Relaxed crystal structures

Nb2Mo (I4/mmm), no spin, relaxed in r2SCAN:
{"group": "I4/mmm", "cell": {"a": 3.229, "c": 9.849}, "sites": [["Mo", "2a", 0, 0, 0], ["Nb", "4e", 0, 0, 0.3396]]}

Nb2MoB2 (P4/mbm), relaxed in PBEsol:
{"group": "P4/mbm", "cell": {"a": 6.067, "c": 3.258}, "sites": [["Nb", "4g", 0.1789, 0.6789, 0], ["Mo", "2b", 0, 0, 0.5], ["B", "4h", 0.3911, 0.8911, 0.5]]}
